Relaxed surfaces of Si (P63/mmc)

Miller indices refer to the conventional cell with roughly a = 3.8 Å, c = 6.3 Å. A slab's termination, or an adsorbate's site, needn't be the most stable one. Unless it was free, the lattice is the bulk crystal's, which may come from another functional.

A (20-23) slab (Si64), relaxed in r2SCAN with the first 24 atoms held:
64
Lattice="7.6654 0 0 1.9163 16.1246 0 0 0 24.1627" pbc="T T F"
Si 1.916 4.619 10.776
Si 5.749 4.619 10.776
Si 1.916 15.571 10.935
Si 5.749 15.571 10.935
Si 1.916 8.479 10.994
Si 5.749 8.479 10.994
Si 3.833 3.307 11.152
Si 7.665 3.307 11.152
Si 3.833 11.656 12.081
Si 7.665 11.656 12.081
Si 1.916 6.484 12.24
Si 5.749 6.484 12.24
Si 3.833 15.517 12.299
Si 7.665 15.517 12.299
Si 1.916 10.344 12.458
Si 5.749 10.344 12.458
Si 3.833 2.569 13.387
Si 7.665 2.569 13.387
Si 3.833 13.521 13.546
Si 7.665 13.521 13.546
Si 3.833 6.43 13.604
Si 7.665 6.43 13.604
Si 1.916 1.257 13.763
Si 5.749 1.257 13.763
Si 5.767 14.081 7.095
Si 9.08 14.178 7.125
Si 1.156 3.307 7.401
Si 3.602 15.031 7.498
Si 1.762 11.813 7.704
Si 5.453 11.754 7.686
Si 6.561 3.295 7.825
Si 3.799 6.667 7.86
Si 5.769 1.161 8.178
Si 1.874 1.207 8.344
Si 3.647 10.55 8.438
Si 7.476 10.7 8.359
Si 1.952 5.284 8.468
Si 5.69 5.379 8.49
Si 7.678 6.528 8.622
Si 2.126 13.808 9.414
Si 5.907 13.793 9.424
Si 3.884 1.427 9.622
Si 3.817 8.406 9.565
Si 7.66 8.625 9.617
Si 7.6 1.427 9.679
Si 4 12.429 9.909
Si 7.817 12.493 9.917
Si 3.834 8.52 14.547
Si 7.665 4.393 14.828
Si 5.839 9.626 14.753
Si 1.864 9.674 14.764
Si 1.931 13.676 14.938
Si 5.746 13.78 14.973
Si 3.836 4.248 15.112
Si 7.698 8.239 15.286
Si 4.898 11.657 15.508
Si 2.65 11.602 15.923
Si 1.94 15.891 15.924
Si 2.035 0.915 16.068
Si 5.661 0.906 16.051
Si 1.79 3.386 16.221
Si 5.882 3.379 16.221
Si 5.76 15.588 16.692
Si 7.668 4.561 17.215

A (11-26) slab (Si96), relaxed in r2SCAN with the first 36 atoms held:
96
Lattice="13.1308 0 0 0 13.2768 0 0 0 24.8256" pbc="T T F"
Si 6.612 4.426 10.562
Si 0.046 5.532 10.562
Si 6.612 11.064 10.562
Si 0.046 12.17 10.562
Si 11.113 4.426 10.787
Si 4.547 5.532 10.787
Si 11.113 11.064 10.787
Si 4.547 12.17 10.787
Si 4.934 1.106 11.487
Si 11.499 2.213 11.487
Si 4.934 7.745 11.487
Si 11.499 8.851 11.487
Si 9.435 1.106 11.713
Si 2.869 2.213 11.713
Si 9.435 7.745 11.713
Si 2.869 8.851 11.713
Si 3.256 4.426 12.413
Si 9.821 5.532 12.413
Si 3.256 11.064 12.413
Si 9.821 12.17 12.413
Si 7.757 4.426 12.638
Si 1.191 5.532 12.638
Si 7.757 11.064 12.638
Si 1.191 12.17 12.638
Si 1.577 1.106 13.338
Si 8.143 2.213 13.338
Si 1.577 7.745 13.338
Si 8.143 8.851 13.338
Si 6.079 1.106 13.564
Si 12.644 2.213 13.564
Si 6.079 7.745 13.564
Si 12.644 8.851 13.564
Si 13.03 4.426 14.264
Si 6.465 5.532 14.264
Si 13.03 11.064 14.264
Si 6.465 12.17 14.264
Si 6.488 6.31 7.079
Si 13.054 10.286 7.079
Si 11.896 0.926 7.556
Si 5.33 2.394 7.556
Si 4.946 4.74 7.727
Si 2.913 7.921 7.692
Si 9.478 8.675 7.692
Si 11.511 11.856 7.727
Si 11.833 8.227 7.826
Si 5.268 8.369 7.826
Si 12.234 5.812 7.911
Si 5.668 10.784 7.911
Si 3.501 1.244 8.401
Si 10.066 2.075 8.401
Si 10.143 4.518 8.622
Si 3.578 12.078 8.622
Si 3.179 5.816 8.691
Si 9.744 10.78 8.691
Si 1.169 4.574 8.785
Si 7.734 12.022 8.785
Si 7.899 5.575 8.888
Si 1.334 11.021 8.888
Si 8.237 1.033 9.542
Si 1.672 2.286 9.542
Si 8.43 7.76 9.599
Si 1.865 8.836 9.599
Si 12.773 1.113 9.794
Si 6.207 2.206 9.794
Si 12.875 7.794 9.91
Si 6.309 8.802 9.91
Si 4.405 4.33 14.435
Si 10.97 12.266 14.435
Si 10.906 5.508 14.517
Si 4.341 11.088 14.517
Si 11.222 1.227 15.173
Si 4.657 2.092 15.173
Si 11.528 7.642 15.298
Si 4.963 8.954 15.298
Si 2.971 7.654 15.475
Si 9.536 8.942 15.475
Si 2.461 1.124 15.573
Si 9.026 2.195 15.573
Si 9.086 4.564 15.767
Si 2.52 12.032 15.767
Si 3.364 5.398 16.213
Si 9.93 11.198 16.213
Si 1.033 4.646 16.364
Si 7.599 11.949 16.364
Si 7.229 5.81 16.539
Si 0.663 10.786 16.539
Si 7.655 8.201 16.604
Si 1.09 8.395 16.604
Si 12.71 0.653 16.855
Si 6.145 2.666 16.855
Si 12.828 6.677 17.161
Si 6.262 9.918 17.161
Si 7.797 1.027 17.27
Si 1.231 2.293 17.27
Si 5.393 4.76 17.699
Si 11.959 11.836 17.699

A (21-31) slab (Si36), relaxed in r2SCAN:
36
Lattice="7.4096 0 0 2.4533 8.8466 0 0 0 24.2308" pbc="T T F"
Si 2.471 1.552 7.142
Si 4.918 4.425 7.13
Si 4.536 2.269 7.707
Si 6.915 5.033 7.903
Si 1.426 3.599 8.056
Si 2.781 7.377 8.401
Si 3.169 5.115 8.51
Si 4.746 8.576 8.704
Si 6.53 7 9.204
Si 5.818 1.554 9.519
Si 8.517 8.103 9.798
Si 7.86 2.669 10
Si 2.091 1.078 10.635
Si 3.815 4.625 10.743
Si 4.102 2.289 10.999
Si 5.817 5.804 11.159
Si 7.498 4.245 11.702
Si 9.202 7.651 12.023
Si 2.123 5.336 12.208
Si 3.827 8.741 12.529
Si 5.508 7.182 13.072
Si 4.77 1.851 13.232
Si 7.511 8.362 13.488
Si 6.78 3.062 13.595
Si 1.012 1.471 14.231
Si 2.808 4.883 14.433
Si 3.053 2.586 14.712
Si 4.795 5.986 15.026
Si 6.579 4.411 15.527
Si 8.156 7.872 15.72
Si 8.544 5.61 15.83
Si 7.446 0.541 16.174
Si 4.41 7.954 16.327
Si 4.336 1.871 16.524
Si 6.401 2.588 17.089
Si 6.407 8.562 17.1

A (11-21) slab (Si28), relaxed in r2SCAN:
28
Lattice="6.6384 0 0 3.3192 6.6246 0 0 0 26.3295" pbc="T T F"
Si 5.257 5.929 7.482
Si 6.885 2.663 7.836
Si 7.175 4.889 8.111
Si 2.224 1.455 8.361
Si 4.555 2.357 8.611
Si 4.467 4.616 9.296
Si 8.871 5.348 9.633
Si 5.52 1.001 10.295
Si 1.135 1.768 10.485
Si 7.745 4.021 11.232
Si 5.522 4.792 11.41
Si 2.217 0.424 12.132
Si 4.423 1.208 12.371
Si 4.425 3.481 13.027
Si 2.213 4.225 13.302
Si 8.854 6.498 13.959
Si 1.102 0.657 14.198
Si 7.755 2.913 14.92
Si 5.532 3.685 15.098
Si 5.503 5.937 15.844
Si 4.438 0.08 16.035
Si 4.405 2.358 16.696
Si 2.171 3.09 17.033
Si 8.722 5.349 17.719
Si 4.415 6.25 17.968
Si 6.102 2.817 18.219
Si 6.392 5.043 18.493
Si 1.381 1.777 18.847

A (11-24) slab (Si36), relaxed in r2SCAN:
36
Lattice="6.6384 0 0 0 9.9484 0 0 0 24.1083" pbc="T T F"
Si 1.476 3.092 7.054
Si 5.162 8.066 7.054
Si 6.036 2.537 7.844
Si 0.603 7.511 7.844
Si 4.659 0.547 7.998
Si 1.979 5.521 7.998
Si 2.393 1.382 8.534
Si 4.245 6.356 8.534
Si 5.443 4.365 9.247
Si 1.195 9.339 9.247
Si 1.027 4.789 10.011
Si 5.611 9.763 10.011
Si 2.229 2.783 10.502
Si 4.41 7.757 10.502
Si 4.393 3.388 11.124
Si 2.245 8.362 11.124
Si 5.527 1.413 11.758
Si 1.111 6.387 11.758
Si 1.111 1.854 12.35
Si 5.527 6.829 12.35
Si 4.393 4.853 12.984
Si 2.245 9.828 12.984
Si 4.41 0.484 13.607
Si 2.229 5.458 13.607
Si 1.027 3.452 14.097
Si 5.611 8.426 14.097
Si 5.443 3.876 14.862
Si 1.195 8.851 14.862
Si 4.245 1.885 15.575
Si 2.393 6.859 15.575
Si 1.979 2.72 16.11
Si 4.659 7.695 16.11
Si 0.603 0.73 16.265
Si 6.036 5.704 16.265
Si 5.162 0.175 17.054
Si 1.476 5.149 17.054

A (21-33) slab (Si40), relaxed in r2SCAN:
40
Lattice="7.4096 0 0 -0.9912 10.0917 0 0 0 23.7406" pbc="T T F"
Si 1.646 0.265 6.832
Si 3.784 5.961 6.991
Si 1.551 5.045 7.604
Si 4.268 8.215 7.63
Si 1.249 2.639 7.865
Si 2.78 9.985 7.91
Si -0.768 8.714 8.15
Si 4.774 1.939 8.321
Si 0.172 6.56 8.917
Si 3.105 3.222 9.239
Si 6.858 2.13 9.334
Si 3.798 5.485 9.287
Si -0.941 10.068 10.102
Si 2.862 9.015 10.172
Si 2.106 6.799 10.302
Si 5.907 5.676 10.357
Si 2.128 0.151 11.232
Si 6.507 3.555 11.168
Si 2.786 2.404 11.406
Si 4.802 9.219 11.519
Si 5.532 7.08 12.222
Si 1.129 3.803 12.335
Si 1.788 6.056 12.509
Si 4.818 2.652 12.573
Si 5.418 0.531 13.384
Si 0.818 9.499 13.439
Si 3.865 6.231 13.639
Si 0.062 7.284 13.568
Si 4.467 4.077 14.406
Si 0.117 0.722 14.453
Si 0.81 2.985 14.501
Si 2.752 9.738 14.823
Si 6.551 4.268 15.42
Si 3.693 7.584 15.59
Si 0.144 6.314 15.83
Si 2.666 3.568 15.875
Si 2.364 1.162 16.136
Si 6.066 8.084 16.111
Si 0.131 0.246 16.75
Si 2.27 5.942 16.909
